Relaxed structures from a DFT study of interstitial F at the Σ5 (310)[001] symmetric tilt grain boundary in L12 Al3Sc

They can include metastable forms and reference structures, such as a clean host or a free molecule. Learned potentials proposed many of the starting structures, and made any amorphous part.

A slab (Al132FSc44), relaxed in r2SCAN with the first 24 atoms held:
177
Lattice="8.1732 0 0 4.0866 12.923 0 0 0 42.1" pbc="T T F"
Al 3.065 2.261 19.645
Al 7.152 2.261 19.645
Al 3.065 8.894 19.55
Al 7.152 8.894 19.55
Sc 5.108 10.706 20.662
Sc 9.195 10.706 20.662
Al 7.152 12.741 20.888
Al 11.238 12.741 20.888
Sc 5.108 3.992 20.997
Sc 9.195 3.992 20.997
Al 3.065 6.126 21.046
Al 7.152 6.126 21.046
Al 3.065 8.679 22.084
Al 7.152 8.679 22.084
Al 3.065 2.187 22.296
Al 7.152 2.187 22.296
Al 5.108 6.667 22.637
Al 9.195 6.667 22.637
Al 1.022 0.276 22.675
Al 5.108 0.276 22.675
Al 3.065 4.716 23.289
Al 7.152 4.716 23.289
Sc 7.152 11.261 23.374
Sc 11.238 11.261 23.374
Al 5.108 6.748 6.496
Al 9.195 6.748 6.495
Sc 3.064 8.95 6.647
Sc 7.151 8.95 6.647
Al 5.105 4.299 7.477
Al 9.191 4.3 7.476
Al 5.11 10.806 7.561
Al 9.197 10.806 7.561
Al 7.152 12.476 8.049
Al 11.239 12.477 8.049
Al 3.066 6.315 8.17
Al 7.153 6.315 8.17
Sc 1.024 1.637 8.608
Sc 5.111 1.637 8.608
Al 5.105 8.256 8.775
Al 9.192 8.256 8.775
Al 3.063 3.639 9.278
Al 7.15 3.639 9.278
Al 7.153 10.035 9.413
Al 11.239 10.035 9.413
Al 5.109 11.98 10.047
Al 9.195 11.98 10.047
Sc 5.109 5.61 10.135
Sc 9.195 5.61 10.135
Al 3.065 1.011 10.601
Al 7.152 1.011 10.601
Al 3.066 7.518 10.753
Al 7.153 7.518 10.753
Al 1.024 2.968 11.286
Al 5.111 2.968 11.286
Sc 5.109 9.419 11.468
Sc 9.196 9.419 11.468
Al 3.066 4.884 12.009
Al 7.153 4.884 12.009
Al 7.153 11.373 11.992
Al 11.239 11.373 11.992
Sc 1.023 0.381 12.596
Sc 5.109 0.381 12.596
Al 5.11 6.837 12.708
Al 9.196 6.837 12.707
Al 3.066 2.324 13.255
Al 7.153 2.324 13.254
Al 3.065 8.786 13.364
Al 7.151 8.786 13.364
Sc 5.109 4.252 13.965
Sc 9.196 4.252 13.965
Al 5.11 10.738 13.975
Al 9.196 10.738 13.975
Al 3.066 6.195 14.623
Al 7.153 6.196 14.623
Al 7.153 12.669 14.571
Al 11.239 12.669 14.571
Al 1.022 1.679 15.209
Al 5.109 1.679 15.209
Sc 5.109 8.144 15.292
Sc 9.196 8.144 15.291
Al 3.066 3.627 15.897
Al 7.152 3.627 15.897
Al 7.152 10.088 15.929
Al 11.239 10.088 15.929
Sc 5.109 12.04 16.53
Sc 9.196 12.04 16.53
Al 5.109 5.564 16.608
Al 9.195 5.564 16.608
Al 3.065 1.031 17.149
Al 7.152 1.031 17.149
Al 3.065 7.459 17.228
Al 7.152 7.459 17.228
Sc 1.022 2.964 17.763
Sc 5.109 2.964 17.764
Al 5.109 9.494 17.878
Al 9.195 9.493 17.877
Al 7.153 11.412 18.507
Al 11.239 11.412 18.507
Al 3.066 4.864 18.621
Al 7.152 4.864 18.621
Al 1.022 0.452 19.176
Al 5.108 0.452 19.176
Sc 5.109 6.908 19.227
Sc 9.195 6.908 19.226
Al 1.021 2.926 23.928
Al 5.108 2.925 23.93
Al 5.109 9.306 23.863
Al 9.196 9.307 23.865
Sc 3.064 7.353 24.648
Sc 7.153 7.353 24.648
Al 3.063 0.916 24.683
Al 7.151 0.917 24.683
Al 5.108 5.431 25.289
Al 9.194 5.429 25.289
Al 5.109 11.905 25.277
Al 9.196 11.904 25.278
Al 7.152 9.944 25.92
Al 11.239 9.944 25.92
Sc 3.064 3.518 25.957
Sc 7.15 3.518 25.957
Al 1.021 1.567 26.582
Al 5.108 1.567 26.583
Al 5.109 8.013 26.579
Al 9.195 8.009 26.581
Sc 7.151 12.542 27.214
Sc 11.239 12.542 27.214
Al 3.062 6.08 27.254
Al 7.152 6.08 27.254
Al 5.107 4.149 27.904
Al 9.194 4.146 27.903
Al 5.108 10.596 27.869
Al 9.195 10.597 27.86
Al 3.062 2.21 28.536
Al 7.153 2.21 28.537
Sc 3.07 8.652 28.541
Sc 7.148 8.651 28.541
Al 1.022 0.281 29.157
Al 5.109 0.277 29.157
Al 5.108 6.724 29.189
Al 9.195 6.723 29.196
Al 7.148 11.255 29.798
Al 11.243 11.256 29.799
Sc 3.073 4.79 29.868
Sc 7.144 4.79 29.868
Al 9.196 9.34 30.437
Al 1.023 2.848 30.498
Al 5.109 2.85 30.496
Al 5.108 9.288 30.474
Sc 3.068 0.909 31.097
Sc 7.15 0.91 31.098
Al 3.058 7.369 31.223
Al 7.16 7.37 31.222
Al 5.109 11.911 31.727
Al 9.196 11.92 31.738
Al 9.196 5.409 31.81
Al 5.109 5.44 31.886
Sc 7.148 9.991 32.35
Sc 11.245 9.99 32.351
Al 3.087 3.465 32.473
Al 7.129 3.466 32.474
Al 9.195 8.132 33.037
Al 1.022 1.498 33.099
Al 5.109 1.53 33.109
Al 5.108 8.023 33.132
Sc 2.962 6.067 33.834
Sc 7.257 6.068 33.834
Al 7.153 12.481 33.843
Al 11.239 12.48 33.845
Al 9.195 3.98 34.237
Al 5.112 10.725 34.244
Al 9.196 10.739 34.234
Al 5.108 4.124 34.331
F 9.184 7.197 34.631
Sc 3.075 2.184 35.085
Sc 7.142 2.184 35.083
Al 1.022 0.212 35.588
Al 5.107 0.201 35.578

A slab (Al132FSc44), relaxed in r2SCAN with the first 24 atoms held:
177
Lattice="8.1732 0 0 4.0866 12.923 0 0 0 42.1" pbc="T T F"
Al 3.065 2.261 19.645
Al 7.152 2.261 19.645
Al 3.065 8.894 19.55
Al 7.152 8.894 19.55
Sc 5.108 10.706 20.662
Sc 9.195 10.706 20.662
Al 7.152 12.741 20.888
Al 11.238 12.741 20.888
Sc 5.108 3.992 20.997
Sc 9.195 3.992 20.997
Al 3.065 6.126 21.046
Al 7.152 6.126 21.046
Al 3.065 8.679 22.084
Al 7.152 8.679 22.084
Al 3.065 2.187 22.296
Al 7.152 2.187 22.296
Al 5.108 6.667 22.637
Al 9.195 6.667 22.637
Al 1.022 0.276 22.675
Al 5.108 0.276 22.675
Al 3.065 4.716 23.289
Al 7.152 4.716 23.289
Sc 7.152 11.261 23.374
Sc 11.238 11.261 23.374
Al 5.108 6.75 6.495
Al 9.195 6.749 6.495
Sc 3.064 8.952 6.646
Sc 7.151 8.952 6.646
Al 5.105 4.301 7.476
Al 9.191 4.3 7.476
Al 5.11 10.806 7.56
Al 9.197 10.807 7.56
Al 7.153 12.478 8.048
Al 11.239 12.478 8.048
Al 3.066 6.316 8.169
Al 7.153 6.316 8.169
Sc 1.024 1.638 8.607
Sc 5.111 1.638 8.607
Al 5.105 8.257 8.775
Al 9.192 8.257 8.775
Al 3.063 3.64 9.277
Al 7.15 3.64 9.277
Al 7.153 10.037 9.412
Al 11.239 10.037 9.412
Al 5.109 11.981 10.047
Al 9.196 11.981 10.047
Sc 5.109 5.611 10.134
Sc 9.195 5.611 10.134
Al 3.066 1.012 10.6
Al 7.152 1.012 10.6
Al 3.066 7.519 10.752
Al 7.153 7.519 10.752
Al 1.024 2.969 11.285
Al 5.111 2.969 11.285
Sc 5.109 9.42 11.467
Sc 9.196 9.42 11.467
Al 3.066 4.885 12.008
Al 7.153 4.885 12.008
Al 7.153 11.374 11.992
Al 11.239 11.374 11.992
Sc 1.023 0.382 12.596
Sc 5.11 0.382 12.596
Al 5.11 6.838 12.707
Al 9.196 6.838 12.707
Al 3.066 2.325 13.254
Al 7.153 2.325 13.254
Al 3.065 8.787 13.364
Al 7.151 8.787 13.364
Sc 5.109 4.253 13.965
Sc 9.196 4.253 13.965
Al 5.11 10.739 13.974
Al 9.197 10.739 13.974
Al 3.067 6.196 14.622
Al 7.153 6.196 14.622
Al 7.153 12.67 14.571
Al 11.24 12.67 14.571
Al 1.022 1.68 15.209
Al 5.109 1.68 15.209
Sc 5.109 8.145 15.291
Sc 9.196 8.145 15.291
Al 3.066 3.628 15.897
Al 7.153 3.627 15.897
Al 7.152 10.089 15.929
Al 11.239 10.089 15.929
Sc 5.109 12.041 16.53
Sc 9.196 12.041 16.53
Al 5.109 5.564 16.607
Al 9.196 5.564 16.607
Al 3.065 1.031 17.149
Al 7.152 1.031 17.149
Al 3.065 7.459 17.228
Al 7.152 7.459 17.228
Sc 1.022 2.965 17.763
Sc 5.109 2.965 17.763
Al 5.109 9.494 17.878
Al 9.196 9.494 17.878
Al 7.153 11.413 18.507
Al 11.239 11.413 18.507
Al 3.066 4.865 18.62
Al 7.153 4.864 18.621
Al 1.022 0.452 19.176
Al 5.109 0.453 19.176
Sc 5.109 6.909 19.226
Sc 9.195 6.909 19.226
Al 1.021 2.924 23.93
Al 5.107 2.924 23.929
Al 5.109 9.308 23.865
Al 9.195 9.309 23.863
Sc 3.064 7.354 24.645
Sc 7.152 7.354 24.644
Al 3.063 0.916 24.685
Al 7.152 0.916 24.685
Al 5.108 5.432 25.289
Al 9.195 5.43 25.289
Al 5.109 11.902 25.281
Al 9.196 11.905 25.28
Al 7.152 9.946 25.919
Al 11.238 9.946 25.92
Sc 3.064 3.518 25.96
Sc 7.149 3.517 25.96
Al 1.02 1.565 26.587
Al 5.107 1.565 26.585
Al 5.108 8.014 26.578
Al 9.195 8.014 26.579
Al 7.15 6.082 27.25
Sc 7.15 12.542 27.217
Sc 11.24 12.543 27.217
Al 3.063 6.082 27.25
Al 9.193 4.148 27.905
Al 5.107 4.151 27.904
Al 5.108 10.597 27.869
Al 9.194 10.602 27.871
Al 3.068 2.208 28.546
Al 7.146 2.208 28.546
Sc 3.061 8.657 28.539
Sc 7.155 8.657 28.539
Al 1.022 0.276 29.17
Al 5.108 0.269 29.167
Al 5.108 6.728 29.183
Al 9.194 6.728 29.187
Al 7.146 11.252 29.809
Al 11.245 11.251 29.809
Sc 3.063 4.793 29.867
Sc 7.152 4.793 29.866
Al 1.022 2.848 30.501
Al 5.109 2.853 30.506
Al 5.108 9.3 30.472
Al 9.195 9.308 30.485
Sc 3.065 0.904 31.111
Sc 7.152 0.904 31.111
Al 3.063 7.374 31.188
Al 7.152 7.374 31.188
Al 9.195 11.916 31.73
Al 5.108 5.409 31.836
Al 9.194 5.417 31.841
Al 5.109 11.907 31.761
Sc 7.151 9.972 32.371
Sc 11.24 9.972 32.372
Al 3.061 3.465 32.474
Al 7.156 3.466 32.475
Al 1.022 1.501 33.126
Al 5.109 1.516 33.093
Al 5.107 8.032 33.086
Al 9.193 8.028 33.105
Sc 3.072 6.059 33.785
Sc 7.144 6.061 33.785
Al 7.15 12.486 33.804
Al 11.24 12.486 33.806
Al 5.109 4.068 34.298
Al 9.195 4.082 34.299
Al 9.196 10.65 34.29
Al 5.111 10.72 34.291
Sc 3.074 2.159 35.086
Sc 7.142 2.159 35.086
Al 1.02 0.163 35.602
Al 5.107 0.186 35.663
F 9.194 11.227 36.028
